Relaxed structures: Fm-3m MgO(100) on P63/mmc MgMoN2(10-10)

7 cells of MgO(100) on 2 of MgMoN2(10-10), with [011] along [1-210]; the film is strained by +1.4% and −1.8% in the plane and +0.3% along its normal. The learned potential PET-MAD placed the film on the substrate, for up to three pairs of terminations. DFT then relaxed up to 6 Å on each side of the interface, with the rest of the substrate held and the rest of the film rigid, and the same atoms of each slab alone.

The interface (99 Mg, 36 Mo, 72 N and 63 O atoms), relaxed in r2SCAN+rVV10:
270
Lattice="2.9063 0 0 0 21.0089 0 0 0 56" pbc="T T F"
Mo 2.902 7.877 7.026
Mo 2.902 18.382 7.026
N 1.452 6.571 7.651
N 1.452 9.183 7.654
N 1.452 17.076 7.651
N 1.452 19.687 7.654
Mg 0 0.058 8.479
Mg 2.906 5.196 8.48
Mg 0 10.562 8.479
Mg 2.906 15.701 8.48
N 1.452 1.326 9.324
N 1.452 3.925 9.323
N 1.452 11.83 9.324
N 1.452 14.43 9.323
Mo 1.453 7.878 9.377
Mo 1.453 18.382 9.377
Mo 0.003 2.626 10.094
Mo 0.003 13.13 10.094
N 2.906 6.595 10.189
N 0 9.161 10.189
N 2.906 17.099 10.189
N 0 19.665 10.189
Mg 1.454 0.024 10.992
Mg 1.453 5.229 10.993
Mg 1.454 10.529 10.992
Mg 1.453 15.733 10.993
N 0.001 1.36 11.84
N 0.001 3.893 11.839
Mo 0.001 7.878 11.85
N 0.001 11.864 11.84
N 0.001 14.398 11.839
Mo 0.001 18.382 11.85
Mo 1.453 2.626 12.668
N 1.453 6.586 12.668
N 1.453 9.171 12.668
Mo 1.453 13.131 12.668
N 1.453 17.09 12.668
N 1.453 19.675 12.668
Mg 0 0 13.507
Mg 0 5.252 13.507
Mg 0 10.505 13.507
Mg 0 15.757 13.507
N 1.453 1.334 14.346
N 1.453 3.919 14.346
Mo 1.453 7.878 14.346
N 1.453 11.838 14.346
N 1.453 14.423 14.346
Mo 1.453 18.383 14.346
Mo 0 2.626 15.185
N 0 6.586 15.185
N 0 9.171 15.185
Mo 0 13.131 15.185
N 0 17.09 15.185
N 0 19.675 15.185
Mg 1.453 0 16.024
Mg 1.453 5.252 16.024
Mg 1.453 10.505 16.024
Mg 1.453 15.757 16.024
N 0 1.334 16.863
N 0 3.919 16.863
Mo 0 7.878 16.863
N 0 11.838 16.863
N 0 14.423 16.863
Mo 0 18.383 16.863
Mo 1.453 2.626 17.702
N 1.453 6.586 17.702
N 1.453 9.171 17.702
Mo 1.453 13.131 17.702
N 1.453 17.09 17.702
N 1.453 19.675 17.702
Mg 0 0 18.541
Mg 0 5.252 18.541
Mg 0 10.505 18.541
Mg 0 15.757 18.541
N 1.453 1.334 19.38
N 1.453 3.919 19.38
Mo 1.453 7.878 19.38
N 1.453 11.838 19.38
N 1.453 14.423 19.38
Mo 1.453 18.383 19.38
Mo 0 2.626 20.219
N 0 6.586 20.219
N 0 9.171 20.219
Mo 0 13.131 20.219
N 0 17.09 20.219
N 0 19.675 20.219
Mg 1.453 0 21.058
Mg 1.453 5.252 21.058
Mg 1.453 10.505 21.058
Mg 1.453 15.757 21.058
N 0 1.334 21.897
N 0 3.919 21.897
Mo 0 7.878 21.897
N 0 11.838 21.897
N 0 14.423 21.897
Mo 0 18.383 21.897
Mo 1.453 2.626 22.736
N 1.453 6.586 22.736
N 1.453 9.171 22.736
Mo 1.453 13.131 22.736
N 1.453 17.09 22.736
N 1.453 19.675 22.736
Mg 0 0 23.575
Mg 0 5.252 23.575
Mg 0 10.505 23.575
Mg 0 15.757 23.575
N 1.453 1.329 24.405
N 1.453 3.908 24.405
Mo 1.453 7.878 24.416
N 1.453 11.848 24.405
N 1.453 14.428 24.405
Mo 1.453 18.383 24.435
Mo 0 2.611 25.234
Mo 0 13.145 25.234
N 0 6.604 25.256
N 0 9.152 25.256
N 0 17.11 25.277
N 0 19.655 25.277
Mg 1.453 5.257 26.068
Mg 1.453 10.499 26.068
Mg 1.453 15.785 26.111
Mg 1.453 20.979 26.11
N 0 1.333 26.922
N 0 3.887 26.88
N 0 11.868 26.879
N 0 14.423 26.923
Mo 0 7.878 26.974
Mo 0 18.382 27.024
Mo 1.453 2.62 27.723
N 1.453 6.571 27.732
N 1.453 9.184 27.732
Mo 1.453 13.136 27.722
N 1.453 17.07 27.791
N 1.453 19.694 27.791
Mg 0 5.3 28.527
Mg 0 10.454 28.527
Mg 0 15.787 28.635
Mg 0 20.976 28.634
N 1.454 3.958 29.317
N 1.454 11.796 29.316
N 1.454 1.333 29.546
N 1.454 14.421 29.548
Mo 0 2.756 30.127
Mo 0 12.996 30.126
Mg 1.454 0.371 31.931
Mg 1.454 15.37 31.929
O 0.001 16.858 32.008
Mg 1.454 18.375 32.023
O 0.001 19.892 32.008
O 0.001 1.898 32.175
O 0.001 4.87 32.208
Mg 1.454 6.381 32.188
O 0.001 7.869 32.166
Mg 1.454 9.357 32.189
O 0.001 10.867 32.209
O 0.001 13.843 32.176
Mg 1.454 3.437 32.363
Mg 1.454 12.301 32.361
O 1.454 0.359 34.224
O 1.454 15.381 34.224
Mg 0.001 16.871 34.159
O 1.454 18.374 34.171
Mg 0.001 19.877 34.16
Mg 0.001 1.809 34.28
O 1.454 3.367 34.331
Mg 0.001 4.888 34.338
O 1.454 6.372 34.298
Mg 0.001 7.869 34.288
O 1.454 9.366 34.298
Mg 0.001 10.85 34.337
O 1.454 12.371 34.33
Mg 0.001 13.93 34.279
O 0.001 16.883 36.342
Mg 1.454 18.374 36.326
O 0.001 19.865 36.341
Mg 1.454 0.335 36.357
O 0.001 1.85 36.374
Mg 1.454 3.345 36.394
O 0.001 4.87 36.395
Mg 1.454 6.372 36.399
O 0.001 7.869 36.388
Mg 1.454 9.367 36.399
O 0.001 10.869 36.395
Mg 1.454 12.393 36.393
O 0.001 13.888 36.374
Mg 1.454 15.404 36.356
O 1.454 0.366 38.478
Mg 0.001 1.867 38.478
O 1.454 3.367 38.478
Mg 0.001 4.868 38.478
O 1.454 6.369 38.478
Mg 0.001 7.869 38.478
O 1.454 9.37 38.478
Mg 0.001 10.871 38.478
O 1.454 12.371 38.478
Mg 0.001 13.872 38.478
O 1.454 15.372 38.478
Mg 0.001 16.873 38.478
O 1.454 18.374 38.478
Mg 0.001 19.874 38.478
Mg 1.454 0.366 40.577
O 0.001 1.867 40.577
Mg 1.454 3.367 40.577
O 0.001 4.868 40.577
Mg 1.454 6.369 40.577
O 0.001 7.869 40.577
Mg 1.454 9.37 40.577
O 0.001 10.871 40.577
Mg 1.454 12.371 40.577
O 0.001 13.872 40.577
Mg 1.454 15.372 40.577
O 0.001 16.873 40.577
Mg 1.454 18.374 40.577
O 0.001 19.874 40.577
O 1.454 0.366 42.676
Mg 0.001 1.867 42.676
O 1.454 3.367 42.676
Mg 0.001 4.868 42.676
O 1.454 6.369 42.676
Mg 0.001 7.869 42.676
O 1.454 9.37 42.676
Mg 0.001 10.871 42.676
O 1.454 12.371 42.676
Mg 0.001 13.872 42.676
O 1.454 15.372 42.676
Mg 0.001 16.873 42.676
O 1.454 18.374 42.676
Mg 0.001 19.874 42.676
Mg 1.452 0.366 44.777
O 2.905 1.866 44.76
Mg 1.452 3.367 44.777
O 2.905 4.867 44.76
Mg 1.452 6.368 44.777
O 2.905 7.869 44.76
Mg 1.452 9.37 44.777
O 2.905 10.87 44.76
Mg 1.452 12.371 44.777
O 2.905 13.871 44.76
Mg 1.452 15.372 44.777
O 2.905 16.873 44.76
Mg 1.452 18.373 44.777
O 2.905 19.874 44.76
O 1.451 0.365 46.854
Mg 2.905 1.867 46.873
O 1.451 3.367 46.854
Mg 2.905 4.868 46.873
O 1.451 6.368 46.854
Mg 2.905 7.869 46.873
O 1.451 9.369 46.854
Mg 2.905 10.87 46.873
O 1.451 12.371 46.854
Mg 2.905 13.872 46.873
O 1.451 15.372 46.854
Mg 2.905 16.873 46.873
O 1.451 18.373 46.854
Mg 2.905 19.874 46.873
Mg 1.451 0.366 48.962
O 2.905 1.866 48.977
Mg 1.451 3.367 48.962
O 2.905 4.867 48.977
Mg 1.451 6.368 48.962
O 2.905 7.869 48.977
Mg 1.451 9.369 48.962
O 2.905 10.87 48.977
Mg 1.451 12.371 48.962
O 2.905 13.871 48.977
Mg 1.451 15.372 48.962
O 2.905 16.873 48.977
Mg 1.451 18.373 48.962
O 2.905 19.874 48.977

The strained slab of Fm-3m MgO(100) alone (63 Mg and 63 O atoms), relaxed in r2SCAN+rVV10:
126
Lattice="2.9063 0 0 0 21.0089 0 0 0 30.24" pbc="T T F"
Mg 1.457 0.364 6.731
O 0.004 1.865 6.69
Mg 1.457 3.365 6.731
O 0.004 4.866 6.69
Mg 1.457 6.367 6.731
O 0.004 7.867 6.69
Mg 1.457 9.368 6.731
O 0.004 10.869 6.69
Mg 1.457 12.369 6.731
O 0.004 13.87 6.69
Mg 1.457 15.371 6.731
O 0.004 16.871 6.69
Mg 1.457 18.372 6.731
O 0.004 19.873 6.69
O 1.457 0.364 8.819
Mg 0.004 1.865 8.812
O 1.457 3.365 8.819
Mg 0.004 4.866 8.812
O 1.457 6.367 8.819
Mg 0.004 7.867 8.812
O 1.457 9.368 8.819
Mg 0.004 10.869 8.812
O 1.457 12.369 8.819
Mg 0.004 13.87 8.812
O 1.457 15.371 8.819
Mg 0.004 16.871 8.812
O 1.457 18.372 8.819
Mg 0.004 19.872 8.812
Mg 1.457 0.364 10.919
O 0.004 1.865 10.919
Mg 1.457 3.365 10.919
O 0.004 4.866 10.919
Mg 1.457 6.367 10.919
O 0.004 7.867 10.919
Mg 1.457 9.368 10.919
O 0.004 10.869 10.919
Mg 1.457 12.369 10.919
O 0.004 13.87 10.919
Mg 1.457 15.371 10.919
O 0.004 16.871 10.919
Mg 1.457 18.372 10.919
O 0.004 19.872 10.919
O 1.457 0.364 13.021
Mg 0.004 1.865 13.021
O 1.457 3.365 13.021
Mg 0.004 4.866 13.021
O 1.457 6.367 13.021
Mg 0.004 7.867 13.021
O 1.457 9.368 13.021
Mg 0.004 10.869 13.021
O 1.457 12.369 13.021
Mg 0.004 13.87 13.021
O 1.457 15.371 13.021
Mg 0.004 16.871 13.021
O 1.457 18.372 13.021
Mg 0.004 19.872 13.021
Mg 1.457 0.364 15.12
O 0.004 1.865 15.12
Mg 1.457 3.365 15.12
O 0.004 4.866 15.12
Mg 1.457 6.367 15.12
O 0.004 7.867 15.12
Mg 1.457 9.368 15.12
O 0.004 10.869 15.12
Mg 1.457 12.369 15.12
O 0.004 13.87 15.12
Mg 1.457 15.371 15.12
O 0.004 16.871 15.12
Mg 1.457 18.372 15.12
O 0.004 19.872 15.12
O 1.457 0.364 17.219
Mg 0.004 1.865 17.219
O 1.457 3.365 17.219
Mg 0.004 4.866 17.219
O 1.457 6.367 17.219
Mg 0.004 7.867 17.219
O 1.457 9.368 17.219
Mg 0.004 10.869 17.219
O 1.457 12.369 17.219
Mg 0.004 13.87 17.219
O 1.457 15.371 17.219
Mg 0.004 16.871 17.219
O 1.457 18.372 17.219
Mg 0.004 19.872 17.219
Mg 1.455 0.364 19.32
O 0.002 1.864 19.303
Mg 1.455 3.365 19.32
O 0.002 4.866 19.303
Mg 1.455 6.366 19.32
O 0.002 7.867 19.303
Mg 1.455 9.368 19.32
O 0.002 10.868 19.303
Mg 1.455 12.369 19.32
O 0.002 13.87 19.303
Mg 1.455 15.37 19.32
O 0.002 16.871 19.303
Mg 1.455 18.372 19.32
O 0.002 19.872 19.303
O 1.454 0.364 21.397
Mg 0.002 1.865 21.416
O 1.454 3.365 21.397
Mg 0.002 4.866 21.416
O 1.454 6.366 21.397
Mg 0.002 7.867 21.416
O 1.454 9.367 21.397
Mg 0.002 10.869 21.416
O 1.454 12.369 21.397
Mg 0.002 13.87 21.416
O 1.454 15.37 21.397
Mg 0.002 16.871 21.416
O 1.454 18.371 21.397
Mg 0.002 19.872 21.416
Mg 1.454 0.364 23.505
O 0.002 1.865 23.521
Mg 1.454 3.365 23.505
O 0.002 4.866 23.521
Mg 1.454 6.366 23.505
O 0.002 7.867 23.521
Mg 1.454 9.368 23.505
O 0.002 10.868 23.521
Mg 1.454 12.369 23.505
O 0.002 13.87 23.521
Mg 1.454 15.37 23.505
O 0.002 16.871 23.521
Mg 1.454 18.371 23.505
O 0.002 19.872 23.521
